Relaxed structures from a DFT study of an ordered monolayer of the phosphonic acid C18H39O3P (R-PO(OH)2 → RPO3H* + H*, R = octadecyl, H* on a surface anion) on bare rutile SnO2(110)

They can include metastable forms, forms that only their symmetry keeps from distorting, and reference structures, such as a clean host or a free molecule. Many lattices were held, and may come from another functional. Learned potentials proposed many of the starting structures, and made any amorphous part.

A slab (36 C, 78 H, 38 O, 2 P and 16 Sn atoms), relaxed in rev-vdW-DF2 with the first 24 atoms held:
170
Lattice="5.2423 3.6658 0 -3.8451 5.4987 0 0 0 60" pbc="T T F"
O 0.697 4.582 1
O 3.318 6.415 1
Sn -0.614 3.666 2.164
Sn 2.007 5.498 2.164
O 0.594 1.937 2.285
O 3.216 3.77 2.285
O -1.823 5.394 2.286
O 0.799 7.226 2.286
Sn 2.619 1.833 2.57
Sn 5.24 3.666 2.57
O 0.697 4.582 3.616
O 3.318 6.415 3.616
O 2.619 1.833 4.556
O 5.24 3.666 4.556
Sn 0.696 4.582 5.634
Sn 3.317 6.415 5.634
O 0.139 2.589 5.745
O 2.76 4.421 5.745
O -1.367 4.743 5.744
O 1.254 6.576 5.744
Sn 1.308 0.917 5.898
Sn 3.93 2.749 5.898
O 2.619 1.833 7.166
O 5.24 3.666 7.166
O 0.693 4.601 7.777
O 3.304 6.425 7.778
Sn -0.615 3.67 9.093
Sn 2.004 5.503 9.122
Sn -0.007 0.011 9.239
O 0.565 1.988 9.155
O 3.179 3.817 9.173
O -1.793 5.354 9.209
O 0.826 7.188 9.216
Sn 2.614 1.839 9.255
O -1.891 2.734 10.457
O 0.696 4.553 10.458
O -0.033 0.076 11.283
O 2.573 1.876 11.321
O 1.248 6.604 12.394
Sn 0.679 4.622 12.545
Sn 3.298 6.434 12.544
Sn 1.282 0.928 12.63
Sn 3.936 2.779 12.622
O 2.74 4.442 12.561
O -1.371 4.743 12.584
O 0.115 2.638 12.75
O -1.185 7.284 13.92
O 1.401 9.154 13.917
O 0.818 4.938 14.63
O 3.013 6.369 14.663
H -1.252 7.278 14.942
H -3.61 5.478 15.106
P 2.044 5.414 15.439
H -0.734 2.541 15.629
O 2.957 4.233 15.891
H 2.58 3.315 16.21
O -3.3 5.568 16.259
O -0.161 2.58 16.443
O 2.294 1.915 16.47
H 0.841 7.087 16.672
P 0.876 1.445 16.839
C 1.496 6.246 16.943
H -0.129 4.907 17.432
H 2.414 6.676 17.386
C 0.789 5.289 17.912
H 1.433 4.408 18.097
H 3.879 4.427 18.408
C 0.712 1.403 18.622
H 0.678 2.46 18.937
H -2.214 6.472 19.041
C 4.717 4.312 19.12
H -0.154 6.848 19.077
H 1.103 8.732 19.143
C 0.425 5.924 19.259
H -1.221 4.55 19.53
H 1.345 6.237 19.794
C -0.388 4.963 20.137
H -1.416 2.131 20.407
H 0.241 4.091 20.403
H 2.485 3.586 20.495
C 4.282 4.793 20.504
H -0.07 1.259 21.15
C 3.307 3.846 21.194
H -1.544 6.477 21.177
H 3.825 2.895 21.419
C -0.965 5.567 21.421
H -2.665 4.232 21.506
H -0.14 5.904 22.079
C -1.863 4.589 22.186
H 2.128 5.331 22.231
H -1.279 3.69 22.46
C 2.717 4.427 22.476
H 1.052 3.049 22.571
H 3.539 4.773 23.134
H 0.733 0.563 23.172
C 1.844 3.438 23.244
C -2.507 5.177 23.445
H 2.454 2.56 23.53
H 1.083 7.447 23.517
H -1.714 5.553 24.122
H 0.57 4.903 24.2
C 1.858 7.844 24.203
C 1.195 4.036 24.49
H 2.47 6.972 24.503
H -0.424 2.608 24.595
H 4.385 3.79 25.138
H 1.983 4.444 25.154
C 0.347 3.034 25.268
C 1.175 8.434 25.44
H -0.434 6.989 25.535
H 0.98 2.18 25.578
H -3.297 5.191 26.116
H -0.974 4.482 26.185
C 0.329 7.422 26.213
C -0.335 3.634 26.496
H 0.968 6.573 26.527
H 3.31 5.846 26.602
H 2.829 3.354 27.127
H 0.434 4.068 27.166
C -1.173 2.624 27.278
C 3.478 2.514 27.44
H -1.955 6.545 27.55
H -0.529 1.783 27.6
H 0.393 8.457 28.114
H -2.521 4.062 28.172
C -1.198 6.995 28.223
C -1.872 3.225 28.495
H -0.548 6.158 28.545
H 1.785 5.424 28.607
H 1.291 2.926 29.122
H -1.114 3.676 29.167
C 2.54 5.878 29.28
C 1.943 2.091 29.444
H 0.359 0.621 29.563
H 3.191 5.043 29.607
H 2.7 2.545 30.116
C 1.115 1.077 30.233
H 1.183 7.311 30.168
C 1.836 6.479 30.495
H 0.25 5.013 30.617
H -2.079 5.743 30.562
H -0.238 2.517 31.117
H 2.591 6.937 31.164
C 1.011 5.465 31.285
C 0.412 1.684 31.448
H 4.065 3.886 31.586
H 1.664 4.629 31.602
H 1.17 2.142 32.114
C -0.419 0.683 32.25
H -0.332 6.9 32.191
C 0.318 6.062 32.509
H -1.266 4.595 32.628
H -3.617 5.351 32.59
H 3.483 5.811 33.104
H 1.08 6.509 33.178
C -0.507 5.046 33.297
C 4.121 4.979 33.454
H 2.514 3.513 33.62
H 0.146 4.212 33.616
H -0.363 1.774 34.114
H -1.867 6.462 34.203
C 3.28 3.988 34.256
C -1.205 5.637 34.523
H 3.903 3.183 34.677
H -2.779 4.132 34.666
H 2.76 4.483 35.092
H -0.447 6.095 35.186
C -2.012 4.601 35.306
H -1.363 3.795 35.685
H -2.527 5.053 36.168

A slab (32 O and 16 Sn atoms), relaxed in rev-vdW-DF2 with the first 24 atoms held:
48
Lattice="5.2423 3.6658 0 -3.8451 5.4987 0 0 0 60" pbc="T T F"
O 0.697 4.582 1
O 3.318 6.415 1
Sn -0.614 3.665 2.164
Sn 2.007 5.498 2.164
O 0.594 1.937 2.285
O 3.216 3.77 2.285
O -1.823 5.394 2.286
O 0.799 7.226 2.286
Sn 2.619 1.833 2.57
Sn 5.24 3.666 2.57
O 0.697 4.582 3.616
O 3.318 6.415 3.616
O 2.619 1.833 4.556
O 5.24 3.666 4.556
Sn 0.696 4.582 5.634
Sn 3.317 6.415 5.634
O 0.139 2.589 5.745
O 2.76 4.421 5.745
O -1.367 4.743 5.744
O 1.254 6.576 5.744
Sn 1.308 0.917 5.898
Sn 3.929 2.749 5.898
O 2.619 1.833 7.166
O 5.24 3.666 7.166
O 0.698 4.58 7.744
O 3.319 6.413 7.744
Sn -0.612 3.663 9.028
Sn 2.009 5.496 9.028
O 0.558 1.99 9.182
O 3.179 3.823 9.184
O -1.783 5.337 9.177
O 0.839 7.17 9.177
Sn -1.224 7.328 9.297
Sn 1.397 9.162 9.296
O 0.696 4.583 10.392
O 3.318 6.416 10.392
O -1.22 7.323 11.346
O 1.401 9.156 11.346
Sn 0.7 4.578 12.398
Sn 3.32 6.412 12.398
O 0.106 2.636 12.7
O 2.728 4.47 12.701
O -1.326 4.686 12.713
O 1.294 6.519 12.713
Sn -2.533 6.411 12.822
Sn 0.088 8.244 12.819
O 2.621 1.832 14.015
O 5.241 3.665 14.015

A slab (36 C, 78 H, 38 O, 2 P and 16 Sn atoms), relaxed in rev-vdW-DF2 with the first 24 atoms held:
170
Lattice="-6.4663 3.6658 0 -5.2423 -3.6658 0 0 0 60" pbc="T T F"
O -7.167 -0.917 1
O -4.546 0.916 1
Sn -5.856 0 2.164
Sn -3.235 1.833 2.164
O -4.648 -1.729 2.285
O -9.686 -0.105 2.286
O -2.027 0.104 2.285
O -7.065 1.728 2.286
Sn -2.623 -1.833 2.57
Sn -0.002 0 2.57
O -7.167 -0.917 3.616
O -4.546 0.916 3.616
O -2.624 -1.833 4.556
O -0.003 0 4.556
Sn -7.167 -0.917 5.634
Sn -4.546 0.916 5.634
O -5.103 -1.077 5.745
O -9.231 -0.756 5.744
O -2.482 0.756 5.745
O -6.61 1.077 5.744
Sn -3.934 -2.749 5.898
Sn -1.313 -0.916 5.898
O -2.623 -1.833 7.166
O -0.002 0 7.166
O -7.176 -0.914 7.777
O -4.548 0.927 7.775
Sn -5.859 0.006 9.093
Sn -3.241 1.836 9.12
Sn -5.249 -3.661 9.245
Sn -2.63 -1.828 9.245
O -4.684 -1.683 9.181
O -9.66 -0.147 9.191
O -2.062 0.154 9.181
O -7.04 1.691 9.203
O -7.162 -0.894 10.452
O -4.546 0.884 10.457
O -5.268 -3.641 11.3
O -2.652 -1.818 11.303
O -9.287 -0.754 12.427
Sn -7.215 -0.863 12.53
O -2.458 0.786 12.483
Sn -3.968 -2.739 12.629
Sn -1.326 -0.92 12.609
Sn -4.523 0.911 12.553
O -6.581 1.092 12.608
O -5.15 -1.054 12.688
O -2.648 -1.829 13.908
O -6.476 3.619 13.975
O -7.575 -0.827 14.578
O -4.152 0.984 14.642
H -5.865 -3.287 14.689
H -9.152 1.74 14.975
P -2.907 1.645 15.39
H -4.712 -0.129 15.662
O -1.812 0.61 15.677
O -5.062 -0.702 16.423
O -9.357 1.557 16.355
H -9.71 -0.773 16.674
H -5.907 -3.039 16.752
C -8.89 -1.458 16.932
P -4.132 -1.762 17.132
O -5.106 -2.983 17.39
H -4.112 1.306 17.365
H -7.603 0.16 17.55
H -6.968 -1.445 17.891
C -7.889 -0.844 17.905
H -2.059 0.144 18.665
C -3.759 -1.212 18.822
H -8.078 2.115 18.782
H -4.466 -0.395 19.051
C -2.323 -0.8 19.167
C -8.351 -0.784 19.365
H -4.061 -2.058 19.465
H -9.16 -0.046 19.506
H -3.528 1.903 19.671
H -6.713 0.516 19.88
H -6.357 -1.204 19.974
C -7.13 -0.453 20.221
H -5.645 -3.067 20.734
C -2.171 -0.655 20.687
H -6.525 2.535 20.785
H -2.856 0.135 21.052
H -2.52 -1.592 21.166
C -0.75 -0.357 21.17
C -7.261 -0.423 21.74
H -5.441 0.717 21.928
H -5.211 -1.027 21.996
H -7.695 -1.376 22.105
H -7.952 0.376 22.066
C -5.874 -0.213 22.349
C -0.643 -0.29 22.698
H -4.046 -2.812 22.767
H -5.035 2.772 22.833
H -1.295 0.519 23.078
H -7.512 2.439 23.131
C -10.924 -0.076 23.207
C -5.797 -0.146 23.869
H -3.935 0.951 23.877
H -3.739 -0.799 23.969
H -6.426 0.682 24.246
H -6.219 -1.072 24.308
C -4.357 0.039 24.345
C -10.815 -0.001 24.733
H -8.944 1.087 24.77
H -8.76 -0.665 24.868
H -4.976 -2.835 25.106
C -9.379 0.177 25.231
H -6.001 2.745 25.176
H -2.331 1.211 25.826
H -2.153 -0.542 25.926
C -4.206 0.137 25.86
H -4.811 0.982 26.24
H -4.632 -0.771 26.331
C -2.756 0.306 26.304
C -9.256 0.278 26.753
H -7.368 1.337 26.766
H -7.209 -0.416 26.873
H -9.862 1.129 27.117
H -9.699 -0.625 27.218
C -7.812 0.437 27.236
H -5.951 -2.198 27.785
C -2.595 0.411 27.818
H -0.548 -0.286 27.894
H -3.193 1.263 28.194
H -3.029 -0.491 28.294
C -1.145 0.57 28.265
H -5.779 1.592 28.749
C -7.674 0.546 28.756
H -5.63 -0.163 28.859
H -8.269 1.404 29.12
H -8.121 -0.35 29.23
C -6.225 0.695 29.225
C -6.232 -2.986 29.78
H -4.336 -1.945 29.753
H -10.657 -0.034 29.869
H -6.823 -2.126 30.149
C -4.781 -2.838 30.234
H -1.434 -0.215 30.26
C -6.078 0.807 30.743
H -4.184 1.855 30.732
H -4.033 0.1 30.845
H -6.673 1.665 31.109
H -6.523 -0.089 31.22
C -4.629 0.959 31.209
H -2.737 -1.685 31.734
C -4.634 -2.724 31.75
H -9.061 0.227 31.855
H -5.228 -1.864 32.113
H -11.548 0.048 32.227
C -9.653 1.09 32.214
H -7.839 -1.538 32.74
C -4.486 1.071 32.727
H -2.438 0.374 32.831
H -5.082 1.929 33.09
H -4.932 0.175 33.203
C -3.041 1.224 33.202
C -9.51 1.209 33.732
H -7.602 2.263 33.736
H -7.452 0.5 33.859
H -3.639 -1.597 34.086
H -9.957 0.317 34.21
C -8.058 1.362 34.18
C -2.906 1.317 34.723
H -6.248 -1.272 34.776
H -6.081 -3.038 34.868
H -8.754 -1.499 35.09
C -6.702 -2.188 35.192
H -3.346 0.413 35.183
H -7.971 1.448 35.275
H -6.636 -2.122 36.289

A slab (36 C, 78 H, 38 O, 2 P and 16 Sn atoms), relaxed in rev-vdW-DF2 with the first 24 atoms held:
170
Lattice="5.2423 3.6658 0 -3.8451 5.4987 0 0 0 60" pbc="T T F"
O 0.697 4.582 1
O 3.318 6.415 1
Sn -0.614 3.666 2.164
Sn 2.007 5.498 2.164
O 0.594 1.937 2.285
O 3.216 3.77 2.285
O -1.823 5.394 2.286
O 0.799 7.226 2.286
Sn 2.619 1.833 2.57
Sn 5.24 3.666 2.57
O 0.697 4.582 3.616
O 3.318 6.415 3.616
O 2.619 1.833 4.556
O 5.24 3.666 4.556
Sn 0.696 4.582 5.634
Sn 3.317 6.415 5.634
O 0.139 2.589 5.745
O 2.76 4.421 5.745
O -1.367 4.743 5.744
O 1.254 6.576 5.744
Sn 1.308 0.917 5.898
Sn 3.93 2.749 5.898
O 2.619 1.833 7.166
O 5.24 3.666 7.166
O 0.702 4.595 7.783
O 3.309 6.412 7.781
Sn -0.617 3.666 9.096
Sn 2.009 5.504 9.135
Sn -0.002 0.013 9.242
Sn 2.618 1.83 9.243
O 0.568 1.989 9.161
O 3.182 3.813 9.202
O -1.794 5.35 9.184
O 0.832 7.191 9.217
O -1.892 2.747 10.473
O 0.68 4.568 10.459
O 0.009 0.076 11.294
O 2.598 1.817 11.305
O 1.265 6.598 12.404
O 2.746 4.417 12.501
Sn 0.676 4.616 12.537
Sn 3.954 2.765 12.561
O -1.378 4.737 12.648
Sn 3.304 6.41 12.583
Sn 1.309 0.942 12.664
O 0.121 2.624 12.698
O -1.153 7.355 13.948
O 1.402 9.142 13.915
O 0.777 4.926 14.579
H 2.491 2.56 14.65
O 3.056 6.155 14.706
H -3.589 5.302 14.942
P 2.059 5.143 15.426
H -0.726 2.299 15.466
O 2.799 3.829 15.705
O 0.199 2.331 15.87
O -3.15 5.321 16.297
H 2.487 2.642 16.565
H 1.02 6.847 16.732
P 0.795 1.229 16.833
O 2.275 1.733 17.014
C 1.545 5.912 16.985
H -0.213 4.686 17.249
H 2.472 6.207 17.515
C 0.666 4.988 17.846
H 1.228 4.066 18.079
H 3.596 3.748 18.286
H -0.48 2.376 18.439
C 0.062 1.416 18.471
H -0.34 6.565 18.932
C 4.39 3.987 19.013
H 0.907 1.57 19.164
H -1.577 4.361 19.248
C 0.18 5.62 19.161
H 1.119 8.554 19.165
H 1.047 5.879 19.8
C -0.763 4.684 19.932
H 3.198 5.392 20.126
H -0.216 3.763 20.211
C 3.783 4.474 20.327
H 2.107 3.111 20.358
H -1.99 6.168 20.934
H -0.643 1.122 21.008
C 2.898 3.466 21.047
C -1.393 5.276 21.197
H 3.493 2.574 21.318
H 2.182 7.56 21.267
H -0.593 5.638 21.874
C -2.278 4.278 21.954
H 1.639 4.936 22.006
H -1.672 3.398 22.243
C 2.256 4.064 22.296
H 0.631 2.644 22.41
H 0.258 0.218 22.91
H 3.05 4.465 22.957
C 1.402 3.074 23.081
C -2.951 4.86 23.201
H 0.692 7.068 23.301
H 2.03 2.222 23.405
H -2.176 5.279 23.873
H 0.07 4.531 23.963
C 1.449 7.511 23.979
C 0.72 3.699 24.295
H 2.092 6.67 24.303
H -0.851 2.222 24.442
H 3.922 3.434 24.868
H 1.486 4.16 24.95
C -0.102 2.7 25.104
C 0.741 8.11 25.198
H -0.818 6.612 25.336
H 0.556 1.881 25.453
H -1.487 4.131 25.948
H 1.491 8.581 25.864
C -0.075 7.096 26.002
C -0.813 3.327 26.301
H 0.59 6.282 26.35
H 2.894 5.479 26.47
H 2.372 3.016 26.85
H -0.067 3.825 26.951
C -1.611 2.32 27.125
C 3.045 2.211 27.202
H -2.341 6.196 27.364
H -0.935 1.523 27.487
H 3.785 2.708 27.861
H 2.231 7.415 27.948
C -1.604 6.699 28.022
C 2.905 6.616 28.311
H -0.93 5.9 28.384
H 1.365 5.105 28.479
H 0.837 2.626 28.848
H -1.6 3.455 28.966
C 2.103 5.61 29.134
C 1.511 1.827 29.211
H -0.034 0.32 29.389
H 2.777 4.811 29.497
H 2.248 2.333 29.867
C 0.708 0.823 30.04
H 0.709 7.045 29.962
C 1.378 6.24 30.323
H -2.464 5.522 30.402
H -0.183 4.751 30.485
H -0.679 2.264 30.871
H 2.118 6.737 30.98
C 0.569 5.234 31.141
C -0.011 1.458 31.231
H 3.67 3.634 31.418
H 1.235 4.419 31.481
H 0.734 1.956 31.883
H -0.796 6.672 32.013
C 4.422 4.13 32.065
C -0.135 5.851 32.35
H 1.241 8.82 32.425
H -1.694 4.359 32.488
H 3.059 5.59 32.887
H 0.619 6.322 33.011
C -0.947 4.836 33.154
C 3.714 4.779 33.255
H 2.131 3.291 33.461
H -0.28 4.019 33.49
H -0.777 1.603 33.902
H -2.338 6.24 34.029
C 2.892 3.793 34.083
C -1.662 5.433 34.366
H 3.53 3.008 34.519
H 2.035 7.565 34.522
H 2.367 4.299 34.91
H -0.919 5.916 35.027
C -2.454 4.393 35.158
H -1.791 3.605 35.552
H -2.982 4.846 36.012

A slab (32 O and 16 Sn atoms), relaxed in rev-vdW-DF2 with the first 24 atoms held:
48
Lattice="5.2423 3.6658 0 -3.8451 5.4987 0 0 0 60" pbc="T T F"
O 0.697 4.582 1
O 3.318 6.415 1
Sn -0.614 3.666 2.164
Sn 2.007 5.498 2.164
O 0.594 1.937 2.285
O 3.216 3.77 2.285
O -1.823 5.394 2.286
O 0.799 7.226 2.286
Sn 2.619 1.833 2.57
Sn 5.24 3.666 2.57
O 0.697 4.582 3.616
O 3.318 6.415 3.616
O 2.619 1.833 4.556
O 5.24 3.666 4.556
Sn 0.696 4.582 5.634
Sn 3.317 6.415 5.634
O 0.139 2.589 5.745
O 2.76 4.421 5.745
O -1.367 4.743 5.744
O 1.254 6.576 5.744
Sn 1.308 0.917 5.898
Sn 3.93 2.749 5.898
O 2.619 1.833 7.166
O 5.24 3.666 7.166
O 0.685 4.599 7.743
O 3.306 6.432 7.743
Sn -0.62 3.675 9.027
Sn 2.001 5.507 9.027
O 0.551 2 9.152
O 3.172 3.833 9.153
O -1.79 5.347 9.203
O 0.832 7.181 9.203
Sn 2.611 1.845 9.296
Sn 5.231 3.679 9.296
O 0.707 4.568 10.39
O 3.329 6.4 10.39
O 2.582 1.886 11.344
O 5.202 3.721 11.345
Sn 0.688 4.595 12.396
Sn 3.311 6.425 12.396
O -1.345 4.71 12.642
O 1.277 6.545 12.64
Sn 1.298 0.932 12.818
O 0.089 2.663 12.766
Sn 3.919 2.766 12.819
O 2.708 4.495 12.766
O -1.211 7.31 14.012
O 1.409 9.147 14.013

A slab (36 C, 78 H, 54 O, 2 P and 24 Sn atoms), relaxed in rev-vdW-DF2 with the first 36 atoms held:
194
Lattice="7.8635 5.4987 0 -3.8451 5.4987 0 0 0 60" pbc="T T F"
O 0.697 4.582 1
O 3.318 6.415 1
O 5.939 8.248 1
Sn -0.614 3.666 2.164
Sn 2.007 5.498 2.164
Sn 4.628 7.331 2.164
O 0.594 1.937 2.285
O 3.216 3.77 2.285
O -1.823 5.394 2.286
O 5.837 5.603 2.285
O 0.799 7.226 2.286
O 3.42 9.059 2.286
Sn 2.619 1.833 2.57
Sn 5.24 3.666 2.57
Sn 7.861 5.499 2.57
O 0.697 4.582 3.616
O 3.318 6.415 3.616
O 5.939 8.248 3.616
O 2.619 1.833 4.556
O 5.24 3.666 4.556
O 7.861 5.499 4.556
Sn 0.696 4.582 5.634
Sn 3.317 6.415 5.634
Sn 5.939 8.248 5.634
O 0.139 2.589 5.745
O 2.76 4.421 5.745
O -1.367 4.743 5.744
O 5.381 6.254 5.745
O 1.254 6.576 5.744
O 3.875 8.409 5.744
Sn 1.308 0.917 5.898
Sn 3.929 2.749 5.898
Sn 6.551 4.582 5.898
O 2.619 1.833 7.166
O 5.24 3.666 7.166
O 7.861 5.499 7.166
O -1.924 2.751 7.776
O 0.694 4.581 7.775
O 3.32 6.418 7.777
Sn -0.615 3.667 9.107
Sn 2.011 5.504 9.096
Sn 4.625 7.331 9.11
Sn 2.627 1.839 9.246
O 0.568 1.982 9.215
O 3.185 3.82 9.18
O -1.793 5.356 9.212
Sn 7.854 5.496 9.244
O 5.799 5.648 9.177
O 0.833 7.185 9.176
O 3.447 9.013 9.179
Sn 5.239 3.667 9.256
O 0.706 4.607 10.443
O 5.929 8.248 10.443
O 3.308 6.411 10.477
O 7.817 5.467 11.297
O -1.17 7.36 11.312
O 1.391 9.153 11.311
O 0.147 2.596 12.413
Sn 1.295 0.924 12.524
Sn -1.909 2.733 12.529
Sn 0.689 4.575 12.515
O -1.376 4.746 12.469
O 5.397 6.254 12.556
Sn 3.34 6.402 12.571
O 3.905 8.394 12.587
O 2.74 4.419 12.666
O 1.27 6.544 12.695
Sn 0.116 8.257 12.69
Sn 2.692 10.049 12.682
O -0.004 0.086 13.94
O 2.534 1.845 13.956
O 1.411 9.144 13.988
O -1.665 2.854 14.606
O 0.404 4.429 14.615
O 3.563 6.483 14.643
H -3.242 5.257 14.698
H -1.196 6.684 14.708
H 1.715 8.447 15.117
P -0.956 4.027 15.344
O -1.856 5.251 15.504
H 1.477 4.956 15.65
P 2.855 6.642 15.987
O 1.884 7.855 16.028
H 1.346 2.537 16.123
O 2.09 5.323 16.378
H 5.702 5.65 16.581
H 0.238 1.397 16.883
C 0.678 2.404 16.991
C -0.422 3.473 16.968
H 4.555 7.803 17.118
C 4.045 6.843 17.312
H -0.616 6.981 17.435
H -1.322 3.16 17.523
H -0.067 4.396 17.459
H 4.514 4.727 17.512
C 5.05 5.693 17.473
H 3.728 10.17 18.073
H 3.449 6.98 18.234
C 1.516 2.502 18.267
H 1.969 3.51 18.308
H -1.683 5.941 18.387
C -1.228 6.949 18.357
C 5.893 5.865 18.741
H 6.424 6.835 18.708
H 1.285 5.919 18.789
H 2.539 9.275 19.032
C 3.069 10.246 18.961
H 0.857 2.426 19.156
H 0.208 8.115 19.476
H -2.283 3.739 19.562
H 5.222 5.923 19.621
C -0.317 7.143 19.568
C 0.708 6.024 19.727
H 0.178 5.06 19.862
H 0.436 0.434 20.126
H 3.224 4.931 20.129
C 3.923 10.464 20.212
H -0.928 7.217 20.49
C 4.943 9.355 20.46
H 4.416 8.387 20.585
H 2.229 7.175 20.752
C 1.67 6.229 20.895
H -0.394 2.864 20.994
C 2.655 5.075 21.069
H 7.11 5.064 21.097
H 2.093 4.133 21.221
H 5.165 3.945 21.497
H -1.496 5.072 21.544
C -2.026 4.109 21.675
H 1.093 6.364 21.831
C -1.006 2.996 21.908
H 4.204 6.212 22.065
H 6.326 7.532 22.052
C 3.626 5.28 22.228
H 1.53 1.984 22.392
C 4.591 4.114 22.43
H 4.014 3.184 22.598
H -2.653 4.232 22.579
H 3.261 8.496 22.882
H 0.458 4.203 22.951
C -0.08 3.246 23.098
H 3.052 5.447 23.162
C 0.931 2.121 23.314
H 6.134 5.263 23.422
H 0.389 1.165 23.461
C 5.557 4.331 23.592
H -0.376 6.58 23.789
C 2.679 8.669 23.809
H -0.685 3.381 24.016
H 2.105 7.738 23.979
H 2.419 3.308 24.346
H 5.201 7.577 24.28
C 1.869 2.358 24.496
H 4.979 4.506 24.521
C -0.978 6.72 24.709
H -1.531 5.769 24.849
H 4.204 9.834 24.809
C 3.636 8.897 24.977
H 1.561 5.666 25.201
C 4.613 7.746 25.202
H 1.273 2.5 25.417
H 4.046 6.81 25.371
H -0.715 1.183 25.687
H 0.512 7.89 25.755
C -0.044 6.942 25.898
H 3.049 9.068 25.902
C 0.947 5.799 26.114
H -1.74 3.424 26.211
H 0.39 4.85 26.241
C 5.562 7.982 26.376
H 3.487 4.769 26.607
C 6.548 6.838 26.604
H 5.988 5.896 26.759
H -0.646 7.083 26.816
H -2.642 5.726 27.117
H 2.403 6.975 27.199
C 1.864 6.014 27.317
H 4.97 8.146 27.298
C 2.878 4.891 27.526
H 0.186 2.511 27.626
H 2.343 3.93 27.66
C -0.378 1.572 27.79
C 0.594 0.415 28.017
H 5.442 3.861 28.019
H 1.248 6.124 28.231
H 4.069 10.481 28.246
H 4.339 6.085 28.578
H -0.982 1.738 28.702
C 3.807 5.126 28.718
C 4.817 3.997 28.918
H -2.563 6.116 28.853
H 4.308 3.038 29.11
H 3.198 5.247 29.633
H 5.49 4.197 29.767
